Relaxed structures from a DFT study of an adlayer of NO on Al/Co-terminated CoAl(110)

They can include metastable forms and reference structures, such as a clean host or a free molecule. Learned potentials proposed many of the starting structures, and made any amorphous part.

A slab (Al32Co32N9O9), relaxed in rev-vdW-DF2 with the first 32 atoms held:
82
Lattice="9.8332 0 0 -3.2777 9.2708 0 0 0 22.5" pbc="T T F"
Al 0 0 6
Co 2.458 0 6
Al 4.917 0 6
Co 7.375 0 6
Co -0.819 2.318 6
Al 1.639 2.318 6
Co 4.097 2.318 6
Al 6.555 2.318 6
Al -1.639 4.635 6
Co 0.819 4.635 6
Al 3.278 4.635 6
Co 5.736 4.635 6
Co -2.458 6.953 6
Al 0 6.953 6
Co 2.458 6.953 6
Al 4.917 6.953 6
Co 0.819 1.159 8.007
Al 3.278 1.159 8.007
Co 5.736 1.159 8.007
Al 8.194 1.159 8.007
Al 0 3.477 8.007
Co 2.458 3.477 8.007
Al 4.917 3.477 8.007
Co 7.375 3.477 8.007
Co -0.819 5.794 8.007
Al 1.639 5.794 8.007
Co 4.097 5.794 8.007
Al 6.555 5.794 8.007
Al -1.639 8.112 8.007
Co 0.819 8.112 8.007
Al 3.278 8.112 8.007
Co 5.736 8.112 8.007
Al 0.001 0.011 9.977
Co 7.386 0 10.015
Al 1.646 2.326 10.01
Co 4.125 2.312 10.032
Al 6.566 2.311 9.992
Al -1.635 4.643 9.989
Co 5.73 4.62 10.025
Al 0.007 6.942 9.996
Al 4.912 6.953 9.973
Co 7.366 6.966 9.995
Co -0.814 9.269 9.998
Al 1.651 9.254 9.979
Co -0.8 2.34 10.05
Co 0.814 4.645 10.056
Al 3.267 4.61 10.081
Co 2.446 6.912 10.073
Al 3.314 1.111 11.907
Al 8.213 1.166 11.934
Al 6.541 5.801 11.906
Al -1.646 8.145 11.907
Al 3.288 8.107 11.927
Al -0.06 3.516 12.036
Al 4.98 3.466 11.994
Co 0.809 1.104 12.138
Co 5.81 1.066 12.12
Co 7.381 3.465 12.142
Co -0.964 5.912 12.069
Co 4.192 5.924 12.126
Co 0.812 8.124 12.129
Co 5.752 8.147 12.132
Co 2.504 3.332 12.155
Al 1.643 5.791 12.155
N 1.237 4.026 13.285
N 3.774 3.124 13.446
N -1.099 5.984 13.715
N 5.877 1.046 13.771
N 0.941 1.236 13.781
N 7.365 3.487 13.795
N 4.14 5.806 13.773
N 0.816 8.082 13.783
N 5.766 8.163 13.789
O 1.476 5.211 13.925
O 3.671 2.96 14.65
O 5.939 0.989 14.937
O 1.009 1.242 14.944
O 4.187 5.807 14.936
O -1.284 6.096 14.864
O 0.829 8.059 14.95
O 7.351 3.497 14.964
O 5.776 8.193 14.96

A slab (Al32Co32N9O9), relaxed in rev-vdW-DF2 with the first 32 atoms held:
82
Lattice="9.8332 0 0 -3.2777 9.2708 0 0 0 22.5" pbc="T T F"
Al 0 0 6
Co 2.458 0 6
Al 4.917 0 6
Co 7.375 0 6
Co -0.819 2.318 6
Al 1.639 2.318 6
Co 4.097 2.318 6
Al 6.555 2.318 6
Al -1.639 4.635 6
Co 0.819 4.635 6
Al 3.278 4.635 6
Co 5.736 4.635 6
Co -2.458 6.953 6
Al 0 6.953 6
Co 2.458 6.953 6
Al 4.917 6.953 6
Co 0.819 1.159 8.007
Al 3.278 1.159 8.007
Co 5.736 1.159 8.007
Al 8.194 1.159 8.007
Al 0 3.477 8.007
Co 2.458 3.477 8.007
Al 4.917 3.477 8.007
Co 7.375 3.477 8.007
Co -0.819 5.794 8.007
Al 1.639 5.794 8.007
Co 4.097 5.794 8.007
Al 6.555 5.794 8.007
Al -1.639 8.112 8.007
Co 0.819 8.112 8.007
Al 3.278 8.112 8.007
Co 5.736 8.112 8.007
Al 4.917 0.002 9.976
Co -0.801 2.337 10.019
Al 1.649 2.328 10.041
Al 6.543 2.319 9.984
Co 0.826 4.643 10.022
Al 8.175 4.634 9.975
Co 2.45 6.918 10.035
Al 4.927 6.948 9.97
Al 0.009 6.972 9.972
Co 7.366 6.966 10.01
Al -3.27 9.267 9.971
Co 4.1 9.268 9.975
Co 2.457 0.006 10.066
Co 4.115 2.315 10.051
Al 3.266 4.611 10.078
Co 5.72 4.627 10.083
Co -0.841 5.838 11.817
Al 8.213 1.177 11.893
Al 3.271 8.09 11.893
Al 3.328 1.085 12.028
Al -0.093 3.539 12.024
Al 6.56 5.803 12.043
Co 5.643 8.198 12.044
Co 0.758 1.083 12.099
Co 5.872 1.051 12.052
Co 7.347 3.405 12.098
Al 4.928 3.49 12.123
Al 1.614 5.811 12.115
Co 4.176 5.904 12.094
Al -1.657 8.112 12.064
Co 0.86 8.14 12.107
Co 2.417 3.383 12.153
N -1.937 6.566 13.214
N 3.439 2.457 13.315
N 1.212 4.04 13.305
N 6.021 0.945 13.697
N 0.867 1.242 13.738
N 7.435 3.53 13.743
N 4.131 5.805 13.74
N 5.639 8.229 13.697
O -0.943 5.857 13.763
N 0.789 8.021 13.753
O 4.501 3.076 13.896
O 1.507 5.21 13.892
O 6.203 0.796 14.841
O 0.89 1.259 14.902
O 7.419 3.481 14.904
O 4.185 5.836 14.899
O 0.812 8.03 14.914
O 5.652 8.253 14.865

A slab (Al32Co32N9O9), relaxed in rev-vdW-DF2 with the first 32 atoms held:
82
Lattice="9.8332 0 0 -3.2777 9.2708 0 0 0 22.5" pbc="T T F"
Al 0 0 6
Co 2.458 0 6
Al 4.917 0 6
Co 7.375 0 6
Co -0.819 2.318 6
Al 1.639 2.318 6
Co 4.097 2.318 6
Al 6.555 2.318 6
Al -1.639 4.635 6
Co 0.819 4.635 6
Al 3.278 4.635 6
Co 5.736 4.635 6
Co -2.458 6.953 6
Al 0 6.953 6
Co 2.458 6.953 6
Al 4.917 6.953 6
Co 0.819 1.159 8.007
Al 3.278 1.159 8.007
Co 5.736 1.159 8.007
Al 8.194 1.159 8.007
Al 0 3.477 8.007
Co 2.458 3.477 8.007
Al 4.917 3.477 8.007
Co 7.375 3.477 8.007
Co -0.819 5.794 8.007
Al 1.639 5.794 8.007
Co 4.097 5.794 8.007
Al 6.555 5.794 8.007
Al -1.639 8.112 8.007
Co 0.819 8.112 8.007
Al 3.278 8.112 8.007
Co 5.736 8.112 8.007
Co 7.375 0.007 9.996
Co -0.799 2.334 10.038
Al 1.645 2.321 10.008
Co 4.121 2.31 10.033
Al 6.557 2.318 9.985
Co 0.826 4.634 10.027
Al 8.181 4.63 9.984
Co -2.463 6.965 10.013
Al 0.019 6.967 9.979
Al 4.929 6.956 9.976
Al -3.272 9.269 9.98
Co -0.829 9.254 10.028
Al 1.644 9.26 9.976
Al 3.266 4.608 10.083
Co 5.736 4.639 10.054
Co 2.455 6.913 10.058
Co -0.823 5.832 11.821
Al 3.307 1.1 11.915
Al 8.208 1.18 11.919
Al 3.271 8.112 11.915
Al -0.074 3.539 12.046
Al 4.96 3.484 11.999
Al 6.572 5.799 12.044
Co 0.809 1.106 12.122
Co 5.798 1.094 12.11
Co 7.341 3.387 12.14
Co 4.193 5.925 12.102
Al -1.646 8.111 12.06
Co 0.871 8.168 12.133
Co 5.652 8.218 12.061
Co 2.5 3.296 12.167
Al 1.619 5.789 12.157
N -1.922 6.565 13.21
N 1.261 3.994 13.295
N 3.772 3.113 13.459
N 4.167 5.817 13.75
N 5.64 8.245 13.714
N 5.862 1.065 13.762
N 0.927 1.213 13.768
N 7.435 3.546 13.782
O -0.921 5.861 13.762
N 0.793 7.993 13.777
O 1.556 5.151 13.926
O 3.672 2.955 14.663
O 5.913 1.021 14.928
O 1.005 1.209 14.93
O 7.419 3.519 14.946
O 4.236 5.816 14.911
O 0.842 7.991 14.938
O 5.635 8.284 14.882

A slab (Al32Co32N9O9), relaxed in rev-vdW-DF2 with the first 32 atoms held:
82
Lattice="9.8332 0 0 -3.2777 9.2708 0 0 0 22.5" pbc="T T F"
Al 0 0 6
Co 2.458 0 6
Al 4.917 0 6
Co 7.375 0 6
Co -0.819 2.318 6
Al 1.639 2.318 6
Co 4.097 2.318 6
Al 6.555 2.318 6
Al -1.639 4.635 6
Co 0.819 4.635 6
Al 3.278 4.635 6
Co 5.736 4.635 6
Co -2.458 6.953 6
Al 0 6.953 6
Co 2.458 6.953 6
Al 4.917 6.953 6
Co 0.819 1.159 8.007
Al 3.278 1.159 8.007
Co 5.736 1.159 8.007
Al 8.194 1.159 8.007
Al 0 3.477 8.007
Co 2.458 3.477 8.007
Al 4.917 3.477 8.007
Co 7.375 3.477 8.007
Co -0.819 5.794 8.007
Al 1.639 5.794 8.007
Co 4.097 5.794 8.007
Al 6.555 5.794 8.007
Al -1.639 8.112 8.007
Co 0.819 8.112 8.007
Al 3.278 8.112 8.007
Co 5.736 8.112 8.007
Al 0.012 0 9.98
Al 4.917 0.004 9.986
Co -0.809 2.334 10.013
Al 1.652 2.328 10.016
Al 6.548 2.321 9.994
Co 0.809 4.631 10.001
Al 3.271 4.618 10.029
Al 8.169 4.635 9.983
Co 2.45 6.937 10.009
Al 4.925 6.943 9.984
Al -0.003 6.97 9.978
Co 7.362 6.968 10.032
Co 4.104 9.27 9.984
Co 2.459 0.007 10.081
Co 4.126 2.312 10.054
Co 5.72 4.628 10.105
Al 8.227 1.182 11.899
Co -0.838 5.815 11.852
Al 3.274 8.082 11.894
Co 2.451 3.443 12.027
Al -0.027 3.541 12.025
Al 1.591 5.77 11.981
Al 3.335 1.088 12.052
Co 5.872 1.057 12.068
Co 0.8 1.166 12.107
Co 7.37 3.419 12.12
Al 6.537 5.817 12.077
Co 4.093 5.851 12.119
Al -1.659 8.129 12.08
Co 0.879 8.111 12.127
Co 5.64 8.196 12.056
Al 4.936 3.475 12.157
N -1.925 6.579 13.234
N 3.378 2.506 13.29
N 1.238 4.292 13.336
N 5.994 0.965 13.715
N 0.828 1.363 13.748
N 5.635 8.23 13.706
N 7.462 3.525 13.766
N 3.979 5.825 13.764
O -0.937 5.877 13.802
N 0.849 7.95 13.772
O 4.413 3.109 13.929
O 1.437 4.324 14.565
O 6.144 0.836 14.865
O 0.827 1.553 14.895
O 7.446 3.476 14.927
O 3.925 5.881 14.922
O 0.924 7.951 14.934
O 5.631 8.25 14.875

A slab (Al32Co32N10O10), relaxed in rev-vdW-DF2 with the first 32 atoms held:
84
Lattice="9.8332 0 0 -3.2777 9.2708 0 0 0 22.5" pbc="T T F"
Al 0 0 6
Co 2.458 0 6
Al 4.917 0 6
Co 7.375 0 6
Co -0.819 2.318 6
Al 1.639 2.318 6
Co 4.097 2.318 6
Al 6.555 2.318 6
Al -1.639 4.635 6
Co 0.819 4.635 6
Al 3.278 4.635 6
Co 5.736 4.635 6
Co -2.458 6.953 6
Al 0 6.953 6
Co 2.458 6.953 6
Al 4.917 6.953 6
Co 0.819 1.159 8.007
Al 3.278 1.159 8.007
Co 5.736 1.159 8.007
Al 8.194 1.159 8.007
Al 0 3.477 8.007
Co 2.458 3.477 8.007
Al 4.917 3.477 8.007
Co 7.375 3.477 8.007
Co -0.819 5.794 8.007
Al 1.639 5.794 8.007
Co 4.097 5.794 8.007
Al 6.555 5.794 8.007
Al -1.639 8.112 8.007
Co 0.819 8.112 8.007
Al 3.278 8.112 8.007
Co 5.736 8.112 8.007
Co 7.355 0.029 10.023
Al 9.804 0.001 10.04
Al 1.654 2.329 9.984
Co 4.131 2.309 10.023
Al 6.56 2.324 10
Co 0.835 4.643 10.02
Al 3.288 4.608 10.04
Al -1.624 4.657 9.97
Al -0.004 6.948 9.969
Co 2.442 6.902 10.04
Co -2.457 6.97 10.02
Al 4.923 6.971 9.984
Co -0.863 9.238 10.04
Al 1.617 9.239 9.953
Co -0.808 2.342 10.06
Co 5.755 4.654 10.06
Al 3.271 1.111 11.897
Al 3.235 8.091 11.897
Al 8.108 1.274 11.983
Al 5.054 3.434 11.984
Al 0.025 3.514 12.027
Co -0.793 5.832 11.967
Al 6.582 5.831 12.028
Co 5.618 0.992 12.055
Co 0.878 1.219 12.069
Co 2.585 3.378 12.12
Co 7.464 3.602 12.121
Co 4.135 5.87 12.069
Co 0.778 8.052 12.092
Co 5.602 8.198 12.12
Al 1.674 5.768 12.155
Al -1.675 8.136 12.155
N 1.33 4.023 13.289
N 6.628 7.231 13.289
N 8.31 0.064 13.451
N 3.846 3.222 13.451
N -0.875 5.715 13.616
N 5.68 1.08 13.701
N 0.928 1.306 13.718
N 4.199 5.948 13.718
N 0.764 8.032 13.749
N 7.347 3.436 13.757
O 1.618 5.177 13.947
O -2.214 7.886 13.947
O 3.726 3.17 14.657
O 5.024 9.204 14.657
O -0.936 5.629 14.768
O 5.651 1.038 14.866
O 0.996 1.364 14.872
O 7.312 3.386 14.923
O 4.231 6.033 14.872
O 0.745 8.005 14.911

A slab (Al32Co32N10O10), relaxed in rev-vdW-DF2 with the first 32 atoms held:
84
Lattice="9.8332 0 0 -3.2777 9.2708 0 0 0 22.5" pbc="T T F"
Al 0 0 6
Co 2.458 0 6
Al 4.917 0 6
Co 7.375 0 6
Co -0.819 2.318 6
Al 1.639 2.318 6
Co 4.097 2.318 6
Al 6.555 2.318 6
Al -1.639 4.635 6
Co 0.819 4.635 6
Al 3.278 4.635 6
Co 5.736 4.635 6
Co -2.458 6.953 6
Al 0 6.953 6
Co 2.458 6.953 6
Al 4.917 6.953 6
Co 0.819 1.159 8.007
Al 3.278 1.159 8.007
Co 5.736 1.159 8.007
Al 8.194 1.159 8.007
Al 0 3.477 8.007
Co 2.458 3.477 8.007
Al 4.917 3.477 8.007
Co 7.375 3.477 8.007
Co -0.819 5.794 8.007
Al 1.639 5.794 8.007
Co 4.097 5.794 8.007
Al 6.555 5.794 8.007
Al -1.639 8.112 8.007
Co 0.819 8.112 8.007
Al 3.278 8.112 8.007
Co 5.736 8.112 8.007
Al 0.004 0.038 10.01
Co 2.483 0.005 10.005
Co 7.392 0.007 10.036
Al 1.636 2.311 10.043
Co 4.12 2.291 10.047
Al 6.562 2.314 10.008
Co 0.82 4.639 10.05
Co 5.727 4.623 10.018
Al -1.628 4.656 9.974
Al 0.009 6.939 9.975
Co -2.466 6.984 9.98
Al 4.913 6.955 9.963
Al 1.653 9.237 9.973
Co 9.004 2.34 10.061
Al 3.269 4.594 10.056
Co 2.455 6.898 10.052
Al 6.528 5.844 11.884
Al 3.316 8.061 11.921
Al -1.644 8.158 11.887
Al 3.354 1.081 11.977
Al 8.117 1.22 12.002
Al 5.011 3.419 11.976
Al -0.052 3.53 12.041
Co 5.748 0.958 12.117
Co 7.388 3.655 12.097
Co -0.936 5.929 12.056
Co 4.157 5.857 12.099
Co 0.838 8.022 12.079
Co 5.769 8.099 12.117
Co 0.819 1.15 12.208
Co 2.496 3.388 12.152
Al 1.657 5.762 12.153
N 1.243 4.029 13.328
N 3.803 3.169 13.444
N 2.133 0.941 13.471
N -0.479 1.506 13.457
N 7.217 3.603 13.738
N -1.089 5.996 13.704
N 0.876 8.031 13.735
N 5.873 1.04 13.759
N 4.148 5.823 13.752
N 5.881 8.11 13.772
O 1.471 5.22 13.944
O 3.721 3.082 14.65
O 2.095 0.973 14.681
O -0.427 1.631 14.664
O 5.928 0.994 14.924
O 7.126 3.672 14.899
O 4.181 5.847 14.914
O -1.271 6.091 14.852
O 0.902 8.022 14.898
O 5.978 8.14 14.933

A slab (Al32Co32N10O10), relaxed in rev-vdW-DF2 with the first 32 atoms held:
84
Lattice="9.8332 0 0 -3.2777 9.2708 0 0 0 22.5" pbc="T T F"
Al 0 0 6
Co 2.458 0 6
Al 4.917 0 6
Co 7.375 0 6
Co -0.819 2.318 6
Al 1.639 2.318 6
Co 4.097 2.318 6
Al 6.555 2.318 6
Al -1.639 4.635 6
Co 0.819 4.635 6
Al 3.278 4.635 6
Co 5.736 4.635 6
Co -2.458 6.953 6
Al 0 6.953 6
Co 2.458 6.953 6
Al 4.917 6.953 6
Co 0.819 1.159 8.007
Al 3.278 1.159 8.007
Co 5.736 1.159 8.007
Al 8.194 1.159 8.007
Al 0 3.477 8.007
Co 2.458 3.477 8.007
Al 4.917 3.477 8.007
Co 7.375 3.477 8.007
Co -0.819 5.794 8.007
Al 1.639 5.794 8.007
Co 4.097 5.794 8.007
Al 6.555 5.794 8.007
Al -1.639 8.112 8.007
Co 0.819 8.112 8.007
Al 3.278 8.112 8.007
Co 5.736 8.112 8.007
Al 9.821 0.01 9.973
Co -0.8 2.34 10.027
Al 1.65 2.317 9.979
Co 4.107 2.301 9.994
Al 6.569 2.311 9.969
Co 0.848 4.622 10.048
Al 3.29 4.637 9.994
Co 5.772 4.638 10.025
Al -1.611 4.653 10.022
Al -0.016 6.937 10.011
Co 2.447 6.957 10.045
Co 7.361 6.97 10.028
Al 1.637 9.249 9.991
Co -0.839 9.262 10.016
Al 4.899 6.942 10.06
Co 4.072 9.251 10.055
Al 3.282 1.152 11.911
Al 8.183 1.203 11.921
Al 4.975 3.429 11.892
Al 0.069 3.441 12.007
Al 1.596 5.803 12.004
Al 6.61 5.819 11.975
Al -1.717 8.139 12.01
Co 0.842 1.185 12.134
Co 5.729 1.16 12.119
Co 2.568 3.4 12.1
Co 7.4 3.427 12.106
Co 4.147 5.662 12.139
Co 0.681 8.179 12.057
Co 5.697 8.295 12.076
Co -0.805 5.778 12.18
Al 3.246 8.106 12.155
N 2.871 6.33 13.263
N 5.403 5.544 13.443
N -1.75 6.782 13.43
N 0.003 4.726 13.455
N 2.716 3.507 13.742
N 0.577 8.182 13.711
N 5.627 8.278 13.725
N 5.732 1.12 13.772
N 0.877 1.227 13.79
N 7.426 3.485 13.759
O 3.093 7.484 13.937
O 5.338 5.474 14.649
O -1.834 6.655 14.646
O 0.088 4.842 14.666
O 5.749 1.101 14.94
O 2.846 3.542 14.896
O 7.464 3.503 14.921
O 0.412 8.195 14.86
O 5.633 8.342 14.883
O 0.9 1.275 14.958

A slab (Al32Co32N10O10), relaxed in rev-vdW-DF2 with the first 32 atoms held:
84
Lattice="9.8332 0 0 -3.2777 9.2708 0 0 0 22.5" pbc="T T F"
Al 0 0 6
Co 2.458 0 6
Al 4.917 0 6
Co 7.375 0 6
Co -0.819 2.318 6
Al 1.639 2.318 6
Co 4.097 2.318 6
Al 6.555 2.318 6
Al -1.639 4.635 6
Co 0.819 4.635 6
Al 3.278 4.635 6
Co 5.736 4.635 6
Co -2.458 6.953 6
Al 0 6.953 6
Co 2.458 6.953 6
Al 4.917 6.953 6
Co 0.819 1.159 8.007
Al 3.278 1.159 8.007
Co 5.736 1.159 8.007
Al 8.194 1.159 8.007
Al 0 3.477 8.007
Co 2.458 3.477 8.007
Al 4.917 3.477 8.007
Co 7.375 3.477 8.007
Co -0.819 5.794 8.007
Al 1.639 5.794 8.007
Co 4.097 5.794 8.007
Al 6.555 5.794 8.007
Al -1.639 8.112 8.007
Co 0.819 8.112 8.007
Al 3.278 8.112 8.007
Co 5.736 8.112 8.007
Co 7.367 0.039 10.02
Al 1.645 2.32 10.002
Co 4.125 2.309 10.03
Al 6.557 2.328 10.004
Al -1.617 4.644 9.979
Co 0.836 4.636 10.045
Al 0.014 6.938 9.965
Co 7.37 6.941 9.998
Al 4.93 6.981 10.001
Al 1.629 9.242 9.954
Co -0.839 9.255 9.985
Al 6.526 9.267 10.013
Co -0.807 2.33 10.075
Al 3.286 4.61 10.075
Co 5.75 4.649 10.053
Co 2.455 6.91 10.055
Al 3.257 1.093 11.892
Al -1.656 8.105 11.899
Al 3.266 8.129 11.904
Al 8.095 1.257 11.999
Al 0.007 3.482 12.033
Al 5.038 3.463 11.984
Al 6.585 5.823 12.005
Co -0.829 5.875 12.004
Co 5.621 1.017 12.054
Co 0.839 1.076 12.121
Co 7.467 3.599 12.141
Co 4.154 5.962 12.109
Co 0.778 8.065 12.102
Co 2.558 3.329 12.151
Al 1.679 5.76 12.156
Co 5.727 8.195 12.237
N 1.297 3.973 13.302
N 8.307 0.058 13.497
N 3.834 3.252 13.451
N 6.484 7.096 13.492
N 5.673 1.129 13.699
N -0.912 5.84 13.661
N 0.99 1.151 13.769
N 7.377 3.481 13.784
N 4.056 5.968 13.763
N 0.809 8.059 13.759
O 1.548 5.152 13.933
O 8.286 0.003 14.709
O 3.734 3.174 14.658
O 6.519 7.189 14.703
O -1.007 5.857 14.817
O 1.049 1.053 14.925
O 5.657 1.109 14.865
O 4.082 6.139 14.909
O 0.828 8.043 14.925
O 7.37 3.47 14.951

A slab (Al32Co32N12O12), relaxed in rev-vdW-DF2 with the first 32 atoms held:
88
Lattice="9.8332 0 0 -3.2777 9.2708 0 0 0 22.5" pbc="T T F"
Al 0 0 6
Co 2.458 0 6
Al 4.917 0 6
Co 7.375 0 6
Co -0.819 2.318 6
Al 1.639 2.318 6
Co 4.097 2.318 6
Al 6.555 2.318 6
Al -1.639 4.635 6
Co 0.819 4.635 6
Al 3.278 4.635 6
Co 5.736 4.635 6
Co -2.458 6.953 6
Al 0 6.953 6
Co 2.458 6.953 6
Al 4.917 6.953 6
Co 0.819 1.159 8.007
Al 3.278 1.159 8.007
Co 5.736 1.159 8.007
Al 8.194 1.159 8.007
Al 0 3.477 8.007
Co 2.458 3.477 8.007
Al 4.917 3.477 8.007
Co 7.375 3.477 8.007
Co -0.819 5.794 8.007
Al 1.639 5.794 8.007
Co 4.097 5.794 8.007
Al 6.555 5.794 8.007
Al -1.639 8.112 8.007
Co 0.819 8.112 8.007
Al 3.278 8.112 8.007
Co 5.736 8.112 8.007
Al 0 0 9.959
Al 4.917 0 10.046
Co 7.382 0.006 10.031
Co -0.812 2.324 10.031
Al 1.639 2.318 9.959
Co 4.09 2.312 10.031
Al 6.555 2.318 10.046
Al -1.639 4.636 10.046
Co 0.826 4.642 10.031
Al 3.277 4.636 9.959
Co 5.728 4.629 10.031
Co 7.367 6.947 10.031
Al 0 6.953 10.046
Co 2.465 6.96 10.031
Al 4.916 6.953 9.959
Co -0.827 9.265 10.031
Al 8.249 1.141 11.964
Co 0.819 1.16 12.041
Al 3.221 1.177 11.964
Al 0.055 3.459 11.964
Co 2.457 3.477 12.041
Al 4.86 3.495 11.964
Al 1.694 5.777 11.964
Co 4.097 5.796 12.041
Al 6.499 5.812 11.964
Al -1.696 8.13 11.964
Al 3.333 8.095 11.964
Co 5.735 8.113 12.041
Co 5.735 1.16 12.232
Co 7.374 3.476 12.233
Co -0.82 5.795 12.233
Co 0.819 8.113 12.233
N 7.09 1.06 13.497
N 4.381 1.258 13.496
N -1.105 3.378 13.498
N 6.02 3.576 13.497
N 0.534 5.695 13.497
N 7.659 5.894 13.497
N 2.173 8.013 13.497
N -0.535 8.212 13.496
N 0.819 1.162 13.697
N 2.457 3.479 13.697
N 4.097 5.798 13.697
N 5.735 8.115 13.697
O 7.053 1.114 14.7
O 4.417 1.206 14.7
O -1.141 3.431 14.701
O 6.055 3.523 14.7
O 0.498 5.748 14.7
O 7.695 5.841 14.7
O 2.137 8.066 14.7
O -0.5 8.159 14.7
O 0.819 1.165 14.86
O 2.458 3.482 14.86
O 4.096 5.8 14.86
O 5.735 8.118 14.86

A slab (Al32Co32N12O12), relaxed in rev-vdW-DF2 with the first 32 atoms held:
88
Lattice="9.8332 0 0 -3.2777 9.2708 0 0 0 22.5" pbc="T T F"
Al 0 0 6
Co 2.458 0 6
Al 4.917 0 6
Co 7.375 0 6
Co -0.819 2.318 6
Al 1.639 2.318 6
Co 4.097 2.318 6
Al 6.555 2.318 6
Al -1.639 4.635 6
Co 0.819 4.635 6
Al 3.278 4.635 6
Co 5.736 4.635 6
Co -2.458 6.953 6
Al 0 6.953 6
Co 2.458 6.953 6
Al 4.917 6.953 6
Co 0.819 1.159 8.007
Al 3.278 1.159 8.007
Co 5.736 1.159 8.007
Al 8.194 1.159 8.007
Al 0 3.477 8.007
Co 2.458 3.477 8.007
Al 4.917 3.477 8.007
Co 7.375 3.477 8.007
Co -0.819 5.794 8.007
Al 1.639 5.794 8.007
Co 4.097 5.794 8.007
Al 6.555 5.794 8.007
Al -1.639 8.112 8.007
Co 0.819 8.112 8.007
Al 3.278 8.112 8.007
Co 5.736 8.112 8.007
Al 0.019 0.022 10.005
Al 4.935 0.022 10.005
Al 1.62 2.296 10.004
Co 4.066 2.328 10.037
Al 6.537 2.296 10.004
Co 8.983 2.328 10.037
Al -1.633 4.649 10.003
Co 0.814 4.611 10.022
Al 3.284 4.65 10.003
Co 5.73 4.611 10.022
Al -0.006 6.939 10.003
Al 4.911 6.939 10.003
Co -2.453 6.978 10.021
Co 2.464 6.978 10.022
Co -0.789 9.261 10.037
Co 4.128 9.261 10.037
Al 1.64 5.794 11.905
Al 6.557 5.794 11.905
Al 3.278 1.158 12.026
Al 8.195 1.158 12.026
Al -0.042 3.442 12.01
Al 4.874 3.442 12.01
Co 2.371 3.504 12.046
Co 7.287 3.504 12.046
Al -1.6 8.147 12.01
Co 0.904 8.082 12.046
Al 3.317 8.147 12.01
Co 5.821 8.082 12.046
Co 0.82 1.16 12.157
Co 5.736 1.16 12.157
Co -0.818 5.795 12.269
Co 4.098 5.795 12.269
N 2.002 0.533 13.435
N 6.918 0.533 13.435
N -0.362 1.788 13.434
N 4.555 1.788 13.434
N -0.183 4.66 13.531
N 4.734 4.66 13.531
N -1.458 6.929 13.53
N 3.459 6.929 13.53
N 2.284 3.422 13.697
N 7.2 3.422 13.697
N 0.992 8.166 13.697
N 5.908 8.166 13.697
O 1.95 0.516 14.654
O 6.866 0.516 14.654
O -0.311 1.804 14.654
O 4.605 1.804 14.654
O -0.172 4.684 14.736
O 4.745 4.684 14.736
O -1.47 6.904 14.736
O 3.447 6.904 14.736
O 2.222 3.321 14.846
O 7.139 3.321 14.846
O 1.05 8.264 14.847
O 5.967 8.265 14.847

A slab (Al32Co32N12O12), relaxed in rev-vdW-DF2 with the first 32 atoms held:
88
Lattice="9.8332 0 0 -3.2777 9.2708 0 0 0 22.5" pbc="T T F"
Al 0 0 6
Co 2.458 0 6
Al 4.917 0 6
Co 7.375 0 6
Co -0.819 2.318 6
Al 1.639 2.318 6
Co 4.097 2.318 6
Al 6.555 2.318 6
Al -1.639 4.635 6
Co 0.819 4.635 6
Al 3.278 4.635 6
Co 5.736 4.635 6
Co -2.458 6.953 6
Al 0 6.953 6
Co 2.458 6.953 6
Al 4.917 6.953 6
Co 0.819 1.159 8.007
Al 3.278 1.159 8.007
Co 5.736 1.159 8.007
Al 8.194 1.159 8.007
Al 0 3.477 8.007
Co 2.458 3.477 8.007
Al 4.917 3.477 8.007
Co 7.375 3.477 8.007
Co -0.819 5.794 8.007
Al 1.639 5.794 8.007
Co 4.097 5.794 8.007
Al 6.555 5.794 8.007
Al -1.639 8.112 8.007
Co 0.819 8.112 8.007
Al 3.278 8.112 8.007
Co 5.736 8.112 8.007
Co 2.446 0.014 10.033
Co 7.357 0.007 10.031
Co -0.808 2.303 10.031
Al 1.647 2.338 10.001
Co 4.114 2.312 10.033
Al 6.572 2.333 10
Co 0.803 4.641 10.032
Al 3.27 4.615 10.001
Al 8.178 4.62 10
Co 5.724 4.65 10.032
Co -2.44 6.946 10.032
Co 2.47 6.939 10.031
Al 0.017 6.968 10
Al 4.925 6.974 9.999
Al 6.547 9.249 10
Al 1.622 9.257 10
Al 8.215 1.131 11.987
Co 0.818 1.154 12.034
Al 3.253 1.189 11.988
Co 5.734 1.161 12.035
Al -0.033 3.486 11.987
Al 4.952 3.467 11.988
Co -0.818 5.792 12.035
Al 1.663 5.767 11.987
Co 4.1 5.8 12.035
Al 6.534 5.824 11.988
Al -1.603 8.098 11.988
Al 3.244 8.126 11.987
Co 2.459 3.48 12.202
Co 7.378 3.478 12.199
Co 0.822 8.114 12.2
Co 5.736 8.114 12.197
N 8.147 2.399 13.471
N 3.734 3.122 13.473
N 1.184 3.836 13.474
N 6.608 4.557 13.471
N 1.589 7.033 13.472
N 7.009 7.742 13.469
N 4.464 8.487 13.47
N 0.055 9.194 13.472
N 0.821 1.153 13.692
N 5.735 1.167 13.692
N -0.818 5.795 13.692
N 4.104 5.803 13.692
O 8.205 2.487 14.68
O 3.671 3.041 14.682
O 1.247 3.92 14.682
O 6.552 4.468 14.68
O 1.647 7.122 14.681
O 6.943 7.659 14.678
O 4.53 8.572 14.679
O -0.001 9.105 14.681
O 0.82 1.147 14.846
O 5.735 1.17 14.846
O -0.82 5.798 14.846
O 4.109 5.808 14.846
